Tetragonal Rb2PtF5 from first principles

This crystal was built from Fr2PdF5 (P4/mmm; itself a constructed crystal) by replacing Pd by Pt, then replacing Fr by Rb.

Structure relaxed by r2SCAN in the program VASP. Relaxed separately: PBEsol (VASP) and the machine-learned potential PET-MAD-S 1.6.

Computing times, on virtual CPUs of a shared AMD EPYC server
Method | k-points | One run
r2SCAN (VASP) | 6×6×9 | 4.2 min on 4 CPUs
PBEsol (VASP) | 6×6×9 | 2.5 min on 2 CPUs
PET-MAD-S 1.6 | n/a | under 1 s on 1 CPU
One run is the wall time to compute the 8-atom cell from scratch, at fixed geometry with those k-points, plus any analysis of its bands, orbitals and charges, which differs between methods.

Optical values are for the mean permittivity over polarisations, from direct transitions, broadened by 0.1 eV or more, and lack excitons, local fields and phonons. They have a k-mesh of their own (10×10×14), which can leave them a few per cent off. Free electrons have Gaussian fillings of 0.2 eV here, and an assumed damping of 0.1 eV. In tests on transparent crystals, the index at 589 nm was typically 11% too high in PBEsol and 6% too high in r2SCAN. In tests on known metals, the reflectance of orange or red light was typically 5 points off, but up to 30 in coloured ones such as copper and gold. A good reflector's index mostly follows from the damping, and can be several times off. In tests on known crystals, the index and extinction at 193 nm were typically 0.1 off, and at times 0.6. The density of states is a broadened average over interpolated bands, and can be 20% or more from the value at the Fermi level itself. A review of the runs doubts the reflectance at 589 nm and refractive index at 589 nm, as the k-mesh, or the interpolation on it, may be too coarse.

Property | r2SCAN | PBEsol | PET-MAD-S 1.6
Formation energy (eV/atom) | −2.288 | −2.081 | −2.330
Volume per atom (Å³) | 19.60 | 19.53 | 19.55
Reflectance at 589 nm (%) | 50.4 | 24.0 | n/a
Refractive index at 589 nm | 0.19 | 0.36 | n/a
Extinction coefficient at 193 nm | 0.39 | 0.52 | n/a
Bulk modulus (GPa) | n/a | n/a | 27
Density of states at E_F (states/eV per atom) | 0.06 | 0.06 | n/a

It has no band gap in r2SCAN, and the states at the Fermi level are mainly Pt d and F p. The hybrid HSE06 in the program VASP has no result, as it failed a test of convergence.

At 0 K, PET-MAD-S 1.6 finds it unstable, with imaginary vibration in a supercell of 64 atoms (down to 101i cm⁻¹).

data_Rb2PtF5
_symmetry_space_group_name_H-M 'P4/mmm'
_symmetry_Int_Tables_number 123
_cell_length_a 6.001
_cell_length_b 6.001
_cell_length_c 4.354
_cell_angle_alpha 90
_cell_angle_beta 90
_cell_angle_gamma 90
loop_
_atom_site_label
_atom_site_fract_x
_atom_site_fract_y
_atom_site_fract_z
F1 0 0 0.5
F2 0.2342 0.2342 0
Pt1 0 0 0
Rb1 0 0.5 0.5